Relaxed structures from a DFT study of interstitial H near the interface of monoclinic HfO2(001) on amorphous SiO2

They can include metastable forms and reference structures, such as a clean host or a free molecule. Learned potentials proposed many of the starting structures, and made any amorphous part.

A periodic cell (HHf50O178Si39, charge +1), relaxed in r2SCAN:
268
Lattice="11.4649 0 0 0.1224 11.5557 0 0 0 26.6217" pbc="T T T"
O 0.561 4.106 0.046
O 10.496 1.871 0.106
O 2.891 8.662 0.105
O 7.95 8.861 0.114
O 3.456 11.338 0.096
O 1.171 6.762 0.203
O 6.15 4.176 0.294
O 2.786 2.315 0.511
O 9.672 5.317 0.546
O 0.598 9.343 0.518
O 7.459 0.283 0.608
Hf 5.691 11.421 0.662
O 5.459 7.026 0.781
Hf 3.545 6.799 0.972
Hf 10.006 9.044 0.979
Hf 0.787 2.26 1.221
Hf 7.759 4.521 1.227
Hf 9.128 0.816 1.397
Hf 4.727 3.207 1.373
Hf 0.145 5.609 1.582
Hf 2.416 10.121 1.557
Hf 6.828 8.02 1.677
O 1.204 0.344 1.789
O 8.314 2.719 1.806
O 3.614 4.909 1.758
O 5.854 9.759 1.889
O 10.645 7.384 2.011
O 5.477 1.471 2.357
O 10.137 10.721 2.404
O 0.918 3.801 2.543
O 7.759 6.192 2.459
O 3.299 8.384 2.581
O 10.822 1.774 2.747
O 8.621 8.699 2.724
O 6.302 4.051 2.816
O 1.698 6.305 2.815
O 3.856 10.988 2.801
O 3.54 2.868 3.231
O 10.343 5.146 3.244
O 8.143 0.586 3.277
O 1.244 9.758 3.274
O 5.908 7.614 3.509
Hf 0.218 0.026 3.656
Hf 7.145 2.321 3.675
Hf 2.629 4.64 3.692
Hf 9.503 6.998 3.708
Hf 4.846 9.377 3.756
Hf 3.979 1.078 4.028
Hf 1.782 7.961 4.129
Hf 8.674 10.333 4.091
Hf 10.865 3.38 4.152
Hf 6.328 5.714 4.163
O 1.944 0.788 4.436
O 8.859 3.058 4.511
O 4.328 5.426 4.467
O 6.662 10.069 4.458
O 11.237 7.584 4.575
O 5.869 1.341 5.036
O 1.313 3.657 5.102
O 8.227 5.954 5.119
O 10.553 10.575 5.057
O 3.653 8.272 5.166
O 11.158 1.494 5.354
O 6.6 3.804 5.383
O 2.065 6.101 5.412
O 8.953 8.418 5.372
O 4.384 10.744 5.378
O 3.598 2.07 5.903
O 1.373 9.02 5.928
O 8.286 11.338 5.925
O 10.499 4.41 5.965
O 5.962 6.606 6.059
Hf 1.603 1.756 6.289
Hf 8.482 4.076 6.338
Hf 10.857 8.652 6.336
Hf 6.293 10.991 6.3
Hf 3.934 6.38 6.365
Hf 9.907 0.445 6.713
Hf 5.32 2.767 6.706
Hf 0.776 5.084 6.772
Hf 7.702 7.379 6.777
Hf 3.116 9.678 6.752
O 4.34 4.537 7.116
O 6.709 9.153 7.098
O 2.188 11.493 7.114
O 8.986 2.269 7.152
O 11.328 6.884 7.24
O 6.209 1.073 7.667
O 1.648 3.378 7.708
O 10.891 10.306 7.663
O 8.581 5.679 7.778
O 4.008 7.982 7.766
O 0.107 1.298 7.977
O 7.016 3.648 7.989
O 2.445 5.953 8.031
O 9.357 8.222 8.022
O 4.787 10.542 7.99
O 8.81 0.104 8.513
O 4.256 2.432 8.545
O 1.999 9.313 8.521
O 11.157 4.724 8.633
O 6.676 7.081 8.674
Hf 7.895 1.896 8.908
Hf 3.308 4.222 8.949
Hf 1.106 11.133 8.911
Hf 5.673 8.842 8.95
Hf 10.246 6.539 9.052
Hf 4.709 0.625 9.314
Hf 9.399 9.861 9.333
Hf 0.138 2.895 9.367
Hf 7.12 5.24 9.401
Hf 2.492 7.569 9.423
O 7.401 9.569 9.718
O 2.732 0.162 9.819
O 5.098 4.977 9.765
O 9.613 2.429 9.904
O 0.547 7.12 9.928
O 11.267 10.131 10.223
O 6.573 0.891 10.271
O 2 3.17 10.294
O 8.975 5.407 10.428
O 4.395 7.808 10.379
O 7.305 3.354 10.549
O 0.48 1.01 10.586
O 2.83 5.606 10.598
O 5.168 10.258 10.635
O 9.716 7.935 10.697
O 4.299 1.685 11.083
O 2.089 8.931 11.15
O 8.983 10.997 11.109
O 11.207 3.861 11.254
O 6.725 6.222 11.442
Hf 4.74 5.986 11.524
Hf 2.345 1.219 11.595
Hf 9.171 3.643 11.59
Hf 7.107 10.454 11.594
Hf 0.113 8.271 11.706
Hf 6.079 2.252 11.829
Hf 10.761 11.535 11.848
Hf 1.485 4.605 11.947
Hf 3.805 9.487 11.945
Hf 8.459 7.027 12.319
O 5.078 4.056 12.377
O 7.72 8.811 12.361
O 1.48 6.837 12.509
O 3.346 11.283 12.605
O 2.54 2.994 12.819
O 10.999 9.842 12.758
O 7.098 0.611 12.885
O 9.628 1.525 12.878
O 3.97 7.66 12.993
O 0.837 0.529 13.117
O 7.636 3.009 13.064
O 9.335 4.935 13.11
O 10.506 7.054 13.124
O 3.277 5.308 13.224
O 5.59 9.971 13.316
Si 3.94 3.574 13.496
H 4.238 1.225 13.554
Si 8.197 1.598 13.637
O 4.787 2.023 13.622
O 0.477 4.777 13.641
Si 2.697 6.807 13.563
Si 10.592 5.581 13.929
O 1.698 9.558 14.196
O 8.069 6.976 14.312
Si 1.063 11.102 14.393
Si 5.404 10.452 14.778
O 4.003 3.893 15.055
O 2.243 7.18 15.073
O 11.087 10.98 15.168
O 8.117 1.48 15.259
O 8.905 9.256 15.439
O 2.032 0.126 15.482
O 6.008 0.083 15.457
O 10.409 5.453 15.534
Si 1.464 8.541 15.481
O 4.184 9.947 15.615
Si 8.214 7.77 15.681
O 11.341 8.426 15.676
Si 10.375 9.724 15.932
Si 6.835 1.263 16.247
O 6.731 8.04 16.292
O 5.942 2.591 16.381
Si 4.563 3.453 16.484
Si 2.947 10.652 16.46
O 2.054 9.333 16.786
O 9 7.025 16.917
Si 10.216 5.955 17.056
O 3.405 2.568 17.173
O 4.829 4.869 17.191
O 10.286 10.124 17.478
O 0.111 6.663 17.597
O 4.581 7.554 17.566
O 7.163 0.67 17.702
Si 6.038 8.262 17.742
O 3.493 11.496 17.697
O 6.157 9.863 17.917
O 2.563 5.932 18.095
Si 4.157 6.052 18.062
O 9.939 4.776 18.176
Si 3.014 1.445 18.254
O 1.44 1.496 18.577
Si 6.978 10.994 18.747
Si 1.17 6.363 18.781
Si 10.04 10.456 19.032
O 6.659 7.635 19.11
O 8.43 10.521 19.298
O 10.641 0.296 19.384
O 3.965 1.682 19.522
O 4.798 5.82 19.518
Si 10.652 4.364 19.612
Si 0.302 1.397 19.739
O 0.598 5.155 19.683
O 1.378 7.677 19.678
O 10.97 2.794 19.773
O 10.737 9.297 19.924
O 5.959 11.375 19.933
Si 6.13 6.487 20.133
O 7.35 5.462 20.328
O 1.782 10.128 20.431
Si 0.731 8.885 20.512
Si 4.768 0.817 20.631
O 9.76 4.787 20.894
O 1.088 1.007 21.124
O 5.723 1.819 21.434
O 3.605 0.062 21.499
Si 8.308 4.986 21.548
Si 2.13 11.271 21.546
O 5.601 6.942 21.606
O 5.229 4.294 22.005
O 7.722 3.566 22.12
O 0.561 8.477 22.071
Si 6.198 3.043 22.349
Si 5.07 5.787 22.627
O 8.305 6.14 22.712
O 1.672 10.656 22.995
O 3.567 5.925 23.136
Si 0.741 9.359 23.415
O 6.024 2.467 23.86
O 6.016 5.842 23.937
Si 7.423 6.597 24.018
O 10.764 9.82 23.958
O 10.134 0.721 24.33
O 1.713 4.722 24.334
O 7.17 8.171 24.251
O 11.262 3 24.413
O 8.277 10.444 24.504
O 3.511 1.441 24.582
Si 3.222 5.21 24.562
O 1.357 8.453 24.602
O 10.719 5.517 24.761
Si 9.807 10.789 24.806
Si 4.79 2.442 24.882
O 4.132 3.907 24.908
Si 0.35 4.38 25.058
Si 11.098 1.631 25.207
O 8.163 6.029 25.349
Si 7.288 9.422 25.292
O 1.123 1.074 25.685
O 3.451 6.225 25.741
O 5.945 10.194 25.713
Si 9.71 6.231 25.795
Si 2.758 1.105 25.98
O 10.154 7.746 26.012
Si 1.39 8.247 26.199
O 5.214 1.844 26.351
O 9.979 10.792 26.426

A periodic cell (HHf50O178Si39, charge -1), relaxed in r2SCAN:
268
Lattice="11.4649 0 0 0.1224 11.5557 0 0 0 26.6217" pbc="T T T"
O 0.55 4.106 0.048
O 10.493 1.87 0.103
O 2.883 8.662 0.105
O 7.944 8.858 0.111
O 3.452 11.336 0.082
O 1.158 6.761 0.19
O 6.158 4.177 0.283
O 2.779 2.313 0.509
O 9.672 5.322 0.54
O 0.592 9.345 0.518
O 7.457 0.28 0.61
Hf 5.685 11.427 0.679
O 5.444 7.026 0.797
Hf 3.528 6.801 0.994
Hf 10 9.048 0.984
Hf 0.782 2.261 1.226
Hf 7.761 4.524 1.226
Hf 9.125 0.818 1.403
Hf 4.736 3.213 1.377
Hf 0.144 5.611 1.587
Hf 2.415 10.128 1.559
O 3.61 4.902 1.741
Hf 6.827 8.016 1.682
O 1.198 0.345 1.773
O 8.319 2.723 1.792
O 5.859 9.758 1.879
O 10.642 7.386 1.997
O 5.484 1.472 2.346
O 10.139 10.723 2.397
O 0.926 3.803 2.542
O 7.761 6.195 2.451
O 3.305 8.394 2.575
O 10.821 1.778 2.74
O 8.623 8.704 2.718
O 6.306 4.055 2.804
O 1.717 6.315 2.787
O 3.869 11.002 2.773
O 3.57 2.888 3.241
O 10.354 5.156 3.24
O 8.152 0.597 3.277
O 1.258 9.774 3.276
O 5.923 7.63 3.512
Hf 0.222 0.039 3.665
Hf 7.153 2.334 3.682
Hf 2.634 4.65 3.697
Hf 9.508 7.01 3.716
Hf 4.853 9.391 3.753
Hf 3.983 1.085 4.035
Hf 1.786 7.967 4.136
Hf 8.681 10.339 4.103
Hf 10.873 3.385 4.163
Hf 6.336 5.721 4.171
O 1.946 0.825 4.401
O 4.335 5.453 4.437
O 6.667 10.089 4.441
O 8.865 3.071 4.495
O 11.24 7.601 4.554
O 5.88 1.356 5.025
O 10.564 10.588 5.049
O 1.327 3.669 5.095
O 8.241 5.968 5.108
O 3.663 8.29 5.152
O 11.162 1.506 5.346
O 4.386 10.765 5.345
O 6.611 3.819 5.366
O 2.071 6.113 5.386
O 8.964 8.433 5.362
O 3.61 2.05 5.917
O 1.379 8.999 5.924
O 8.295 11.341 5.923
O 10.508 4.409 5.956
O 5.971 6.609 6.052
Hf 1.604 1.766 6.298
Hf 8.488 4.081 6.349
Hf 6.292 11.011 6.298
Hf 3.937 6.397 6.364
Hf 10.86 8.663 6.351
Hf 9.911 0.456 6.736
Hf 5.333 2.788 6.717
Hf 3.121 9.693 6.75
Hf 0.787 5.091 6.783
Hf 7.714 7.389 6.787
O 2.142 11.478 7.038
O 8.982 2.275 7.136
O 4.334 4.546 7.071
O 6.727 9.172 7.071
O 11.324 6.885 7.212
O 6.226 1.083 7.654
O 1.667 3.378 7.699
O 4.018 7.99 7.744
O 10.895 10.311 7.654
O 8.591 5.682 7.759
O 4.795 10.562 7.934
O 0.112 1.317 7.97
O 7.02 3.663 7.967
O 2.448 5.956 8
O 9.368 8.234 8.021
O 8.835 0.124 8.53
O 2.024 9.347 8.507
O 4.327 2.493 8.561
O 11.171 4.732 8.613
O 6.713 7.112 8.657
Hf 7.896 1.918 8.935
Hf 5.7 8.872 8.934
Hf 1.114 11.159 8.91
Hf 3.334 4.256 8.954
Hf 10.244 6.548 9.059
Hf 4.726 0.643 9.31
Hf 0.168 2.917 9.387
Hf 7.128 5.255 9.414
Hf 2.497 7.587 9.427
Hf 9.405 9.875 9.379
O 2.719 0.317 9.662
O 5.103 5.053 9.708
O 7.412 9.589 9.725
O 9.638 2.454 9.876
O 0.538 7.121 9.893
O 11.298 10.157 10.22
O 6.605 0.898 10.268
O 2.037 3.219 10.284
O 4.438 7.839 10.341
O 9.005 5.427 10.402
O 7.333 3.386 10.519
O 5.172 10.295 10.537
O 0.49 1.035 10.606
O 2.841 5.654 10.587
O 9.718 7.961 10.704
O 4.315 1.615 11.088
O 2.113 8.803 11.1
O 11.249 3.874 11.249
O 9.007 10.968 11.154
O 6.748 6.232 11.421
Hf 4.74 6.017 11.536
Hf 2.363 1.244 11.599
Hf 9.197 3.65 11.579
Hf 7.069 10.502 11.635
Hf 0.145 8.261 11.704
Hf 6.074 2.27 11.884
Hf 3.885 9.441 11.879
Hf 10.797 11.543 11.887
Hf 1.552 4.6 11.987
O 5.053 4.119 12.25
Hf 8.449 7.061 12.336
O 2.999 11.086 12.285
O 7.624 8.813 12.371
O 1.476 6.833 12.542
O 11.04 9.825 12.744
O 2.615 2.987 12.821
O 7.184 0.634 12.873
O 9.672 1.573 12.855
O 7.705 3.048 13.019
O 4 7.649 12.972
O 9.351 4.965 13.078
O 10.511 7.073 13.137
O 0.784 0.591 13.231
O 3.296 5.335 13.214
O 5.406 10.225 13.193
Si 4.075 3.487 13.489
Si 8.242 1.64 13.633
O 5.029 2.164 13.578
O 0.478 4.763 13.636
Si 2.72 6.818 13.569
Si 10.603 5.587 13.914
H 3.87 0.489 14.31
O 8.071 6.952 14.32
O 1.664 9.608 14.266
Si 0.995 11.134 14.484
Si 4.973 11.018 14.556
O 3.983 3.903 15.041
O 2.266 7.204 15.073
O 8.142 1.556 15.249
O 10.968 10.952 15.158
O 6.099 0.03 15.399
O 10.42 5.417 15.521
Si 1.479 8.553 15.516
O 8.877 9.188 15.506
O 4.189 10.034 15.615
O 1.861 0.109 15.676
Si 8.189 7.706 15.718
O 11.352 8.409 15.716
Si 10.345 9.678 15.954
Si 6.819 1.227 16.176
O 5.934 2.569 16.392
O 6.726 7.848 16.371
Si 4.56 3.429 16.453
Si 2.954 10.622 16.49
O 2.087 9.278 16.845
O 9.017 6.96 16.934
Si 10.229 5.9 17.045
O 3.393 2.553 17.155
O 4.815 4.841 17.193
O 10.298 10.087 17.505
O 0.119 6.605 17.601
O 4.543 7.536 17.617
O 7.186 0.664 17.659
Si 6.012 8.238 17.747
O 3.464 11.474 17.762
O 6.182 9.829 17.902
O 2.558 5.881 18.132
Si 4.151 6.017 18.069
Si 3.002 1.44 18.241
O 9.956 4.719 18.172
O 1.429 1.534 18.589
Si 6.981 10.996 18.686
Si 1.165 6.327 18.793
Si 10.027 10.447 19.039
O 6.616 7.643 19.152
O 8.422 10.532 19.3
O 10.648 0.28 19.395
O 3.94 1.71 19.527
O 4.788 5.776 19.532
Si 10.644 4.337 19.621
Si 0.302 1.386 19.744
O 0.587 5.132 19.714
O 1.348 7.648 19.688
O 10.95 2.771 19.828
O 5.956 11.395 19.876
O 10.715 9.295 19.959
Si 6.103 6.477 20.139
O 7.327 5.454 20.34
O 1.779 10.099 20.429
Si 0.716 8.867 20.511
Si 4.766 0.815 20.588
O 9.741 4.782 20.895
O 1.094 0.984 21.127
O 5.714 1.8 21.433
O 3.616 0.036 21.468
Si 8.291 4.979 21.547
Si 2.143 11.249 21.527
O 5.578 6.924 21.621
O 5.206 4.274 22.022
O 7.706 3.56 22.127
O 0.562 8.462 22.078
Si 6.185 3.024 22.344
Si 5.057 5.769 22.637
O 8.294 6.135 22.715
O 1.695 10.64 22.987
O 3.557 5.917 23.151
Si 0.749 9.356 23.409
O 6.017 2.454 23.86
O 6.01 5.829 23.944
O 10.775 9.833 23.949
Si 7.411 6.594 24.018
O 10.122 0.724 24.329
O 1.711 4.71 24.346
O 7.151 8.167 24.255
O 11.248 3.004 24.414
O 8.28 10.43 24.496
O 3.505 1.446 24.581
Si 3.217 5.208 24.58
O 1.355 8.454 24.603
O 10.716 5.522 24.758
Si 9.807 10.786 24.802
Si 4.787 2.44 24.886
O 4.133 3.907 24.918
Si 0.341 4.38 25.063
Si 11.091 1.631 25.206
O 8.161 6.033 25.347
Si 7.281 9.422 25.294
O 1.118 1.072 25.668
O 5.945 10.205 25.711
O 3.443 6.227 25.753
Si 9.709 6.24 25.793
Si 2.751 1.105 25.978
O 10.147 7.757 25.999
Si 1.384 8.249 26.2
O 5.212 1.845 26.352
O 9.978 10.79 26.419

A periodic cell (HHf50O178Si39, charge +1), relaxed in HSE06:
268
Lattice="11.4649 0 0 0.1224 11.5557 0 0 0 26.6217" pbc="T T T"
O 10.506 1.834 0.112
O 0.538 4.082 0.056
O 2.891 8.647 0.096
O 7.953 8.841 0.108
O 3.461 11.327 0.101
O 1.196 6.738 0.222
O 6.163 4.152 0.314
O 2.794 2.301 0.521
O 9.646 5.298 0.531
O 0.602 9.31 0.518
O 7.466 0.264 0.625
Hf 5.7 11.408 0.669
O 5.471 7.02 0.756
Hf 3.563 6.786 0.939
Hf 10.011 9.017 0.973
Hf 0.795 2.235 1.222
Hf 7.766 4.492 1.248
Hf 9.135 0.792 1.408
Hf 4.731 3.195 1.389
Hf 0.138 5.588 1.583
Hf 2.415 10.102 1.554
Hf 6.833 8.001 1.673
O 1.205 0.318 1.791
O 8.32 2.69 1.824
O 3.625 4.91 1.767
O 5.86 9.738 1.892
O 10.642 7.357 2.014
O 5.479 1.457 2.37
O 10.139 10.695 2.414
O 0.917 3.78 2.546
O 7.754 6.173 2.465
O 3.292 8.36 2.573
O 10.833 1.749 2.746
O 8.627 8.673 2.723
O 6.314 4.026 2.831
O 1.676 6.272 2.835
O 3.861 10.965 2.795
O 3.547 2.855 3.23
O 10.332 5.116 3.231
O 8.151 0.559 3.288
O 1.255 9.739 3.277
O 5.897 7.585 3.491
Hf 0.225 0.002 3.655
Hf 7.154 2.292 3.681
Hf 2.63 4.622 3.69
Hf 9.505 6.97 3.705
Hf 4.845 9.351 3.743
Hf 3.98 1.058 4.027
Hf 1.776 7.935 4.128
Hf 8.679 10.305 4.099
Hf 10.868 3.356 4.152
Hf 6.326 5.695 4.167
O 1.946 0.79 4.424
O 8.866 3.034 4.52
O 4.331 5.393 4.486
O 6.668 10.033 4.465
O 11.234 7.561 4.579
O 5.87 1.32 5.041
O 1.312 3.639 5.105
O 8.223 5.935 5.119
O 10.559 10.552 5.071
O 3.651 8.253 5.164
O 11.163 1.469 5.349
O 6.615 3.783 5.389
O 2.076 6.079 5.421
O 8.962 8.39 5.375
O 4.389 10.721 5.356
O 3.605 2.051 5.907
O 1.374 8.977 5.928
O 8.295 11.314 5.928
O 10.507 4.396 5.954
O 5.966 6.606 6.049
Hf 1.605 1.741 6.281
Hf 8.494 4.059 6.335
Hf 10.864 8.63 6.338
Hf 6.297 10.971 6.286
Hf 3.942 6.363 6.365
Hf 9.918 0.42 6.719
Hf 5.328 2.758 6.709
Hf 3.119 9.659 6.739
Hf 0.781 5.069 6.774
Hf 7.707 7.359 6.777
O 4.379 4.54 7.147
O 6.731 9.137 7.113
O 2.144 11.445 7.057
O 9 2.246 7.157
O 11.327 6.864 7.245
O 6.223 1.059 7.664
O 1.655 3.366 7.715
O 10.896 10.277 7.69
O 8.58 5.669 7.765
O 4.012 7.965 7.774
O 4.798 10.525 7.936
O 0.119 1.288 7.965
O 7.038 3.629 7.991
O 2.46 5.925 8.042
O 9.361 8.207 8.033
O 8.833 0.074 8.522
O 4.289 2.435 8.537
O 2.018 9.299 8.519
O 11.146 4.707 8.611
O 6.672 7.042 8.678
Hf 7.925 1.87 8.9
Hf 5.688 8.816 8.935
Hf 1.104 11.105 8.877
Hf 3.333 4.209 8.963
Hf 10.223 6.511 9.037
Hf 4.723 0.603 9.27
Hf 0.166 2.907 9.361
Hf 7.1 5.21 9.412
Hf 2.526 7.547 9.433
Hf 9.398 9.832 9.373
O 2.719 0.261 9.666
O 7.417 9.531 9.754
O 9.652 2.394 9.92
O 5.105 4.899 9.866
O 0.54 7.092 9.932
O 6.592 0.85 10.259
O 2.023 3.182 10.3
O 11.282 10.139 10.301
O 8.955 5.381 10.38
O 4.426 7.749 10.392
O 7.346 3.302 10.524
O 5.155 10.232 10.518
O 0.473 1.015 10.556
O 2.842 5.601 10.631
O 9.716 7.902 10.708
O 4.329 1.63 11.059
O 2.106 8.839 11.112
O 8.971 11.023 11.121
O 11.254 3.885 11.243
Hf 2.36 1.216 11.503
O 6.716 6.158 11.527
Hf 9.214 3.663 11.571
Hf 4.715 5.925 11.625
Hf 0.152 8.202 11.639
Hf 7.07 10.482 11.604
Hf 10.596 0.122 11.795
Hf 6.135 2.22 11.788
Hf 3.858 9.475 11.895
Hf 1.562 4.586 12.019
O 3.005 11.141 12.348
Hf 8.409 7.038 12.389
O 7.634 8.824 12.417
O 5.006 3.868 12.485
O 1.47 6.862 12.546
O 10.752 9.8 12.717
O 9.635 1.689 12.826
O 2.542 2.882 12.844
O 7.213 0.701 12.882
O 7.616 3.108 13.036
O 3.995 7.718 12.997
O 9.365 4.99 13.063
O 5.461 10.521 13.08
O 0.624 0.574 13.161
O 10.509 7.114 13.184
O 3.288 5.389 13.266
Si 3.997 3.118 13.544
H 10.185 9.602 13.467
O 4.796 1.618 13.586
O 0.478 4.792 13.639
Si 2.714 6.878 13.58
Si 8.231 1.746 13.662
Si 10.601 5.605 13.933
Si 5.038 0.073 14.227
O 1.516 9.784 14.249
O 8.07 6.917 14.361
Si 0.797 11.261 14.508
O 3.892 11.109 15.035
O 3.881 3.511 15.058
O 2.277 7.393 15.05
O 10.752 10.965 15.078
O 8.177 1.707 15.279
O 6.13 0.255 15.388
O 10.412 5.385 15.525
Si 1.62 8.788 15.547
O 9.021 9.057 15.534
O 1.482 0.377 15.743
Si 8.234 7.631 15.779
O 0.101 8.663 16.061
Si 10.355 9.749 16.099
Si 6.872 1.394 16.251
Si 2.914 11.136 16.302
O 5.973 2.739 16.448
O 6.787 7.873 16.42
Si 4.583 3.587 16.5
O 2.513 9.592 16.637
O 4.756 5.163 16.776
O 9.03 6.858 16.984
Si 10.263 5.82 17.076
O 3.503 2.976 17.518
O 3.417 0.337 17.561
O 0.161 6.536 17.561
O 10.17 10.326 17.561
O 7.199 0.779 17.704
O 4.59 7.713 17.652
Si 6.097 8.319 17.795
Si 4.205 6.159 17.936
O 6.336 9.904 17.881
O 2.627 6.019 18.135
O 10.028 4.655 18.215
Si 3.065 1.697 18.385
O 1.491 1.685 18.704
Si 7.019 11.094 18.736
Si 1.2 6.371 18.779
Si 10.034 10.601 19.139
O 6.668 7.692 19.186
O 4.987 5.665 19.255
O 8.442 10.721 19.429
O 10.728 0.384 19.475
O 1.3 7.733 19.619
O 3.961 1.741 19.705
Si 10.719 4.378 19.693
O 0.659 5.183 19.726
Si 0.384 1.468 19.872
O 5.915 11.395 19.866
O 11.031 2.838 20.008
O 10.727 9.396 19.965
Si 6.151 6.433 20.059
O 7.386 5.45 20.323
Si 0.717 8.921 20.515
O 1.807 10.129 20.467
Si 4.806 0.797 20.699
O 9.797 4.868 20.926
O 1.183 1.002 21.22
O 5.832 1.721 21.516
O 5.471 6.829 21.483
Si 8.332 5.01 21.555
Si 2.193 11.236 21.601
O 3.794 11.552 21.566
O 5.238 4.203 21.991
O 7.758 3.589 22.145
O 0.559 8.468 22.064
Si 6.256 3.004 22.375
Si 5.042 5.707 22.567
O 8.3 6.185 22.692
O 1.716 10.601 23.034
O 3.548 5.825 23.105
Si 0.754 9.322 23.42
O 6.068 2.475 23.904
O 6.005 5.847 23.857
Si 7.403 6.607 23.989
O 10.785 9.799 23.966
O 10.152 0.691 24.338
O 7.135 8.171 24.252
O 11.244 2.979 24.423
O 1.716 4.671 24.364
O 8.293 10.416 24.502
O 3.54 1.429 24.593
Si 3.224 5.17 24.557
O 1.347 8.399 24.604
O 10.719 5.496 24.764
Si 9.82 10.761 24.808
Si 4.816 2.43 24.9
O 4.147 3.887 24.934
Si 0.34 4.353 25.067
Si 11.105 1.609 25.214
O 8.155 6.029 25.308
Si 7.289 9.413 25.292
O 1.141 1.082 25.692
O 3.455 6.213 25.709
O 5.958 10.195 25.717
Si 9.693 6.208 25.779
Si 2.779 1.098 25.986
O 10.156 7.711 26.023
Si 1.393 8.216 26.2
O 5.217 1.828 26.372
O 9.982 10.762 26.428
